Relaxed surfaces of IrSr2O4 (I41/acd)

Miller indices refer to the conventional cell with roughly a = 5.5 Å, c = 25.8 Å. A slab's termination, or an adsorbate's site, needn't be the most stable one. Unless it was free, the lattice is the bulk crystal's, which may come from another functional.

A (001) slab (4 Ir, 16 O and 8 Sr atoms, net moment 3.6 μB), relaxed in r2SCAN:
28
Lattice="5.4748 0 0 0 5.4748 0 0 0 26.0189" pbc="T T F"
O 2.737 1.369 7.704
O 0 4.106 7.704
Sr 0 1.369 7.844
Sr 2.737 4.106 7.844
O 4.435 0.329 9.748
O 1.04 2.409 9.748
O 3.777 3.066 9.748
O 1.698 5.146 9.748
Ir 2.737 1.369 9.751
Ir 0 4.106 9.751
Sr 0 1.369 11.705
Sr 2.737 4.106 11.705
O 2.737 1.369 11.828
O 0 4.106 11.828
O 0 1.369 14.191
O 2.737 4.106 14.191
Sr 2.737 1.369 14.313
Sr 0 4.106 14.313
O 3.777 0.329 16.271
Ir 0 1.369 16.268
O 1.698 2.409 16.271
O 4.435 3.066 16.271
Ir 2.737 4.106 16.268
O 1.04 5.146 16.271
Sr 2.737 1.369 18.175
Sr 0 4.106 18.175
O 0 1.369 18.314
O 2.737 4.106 18.314
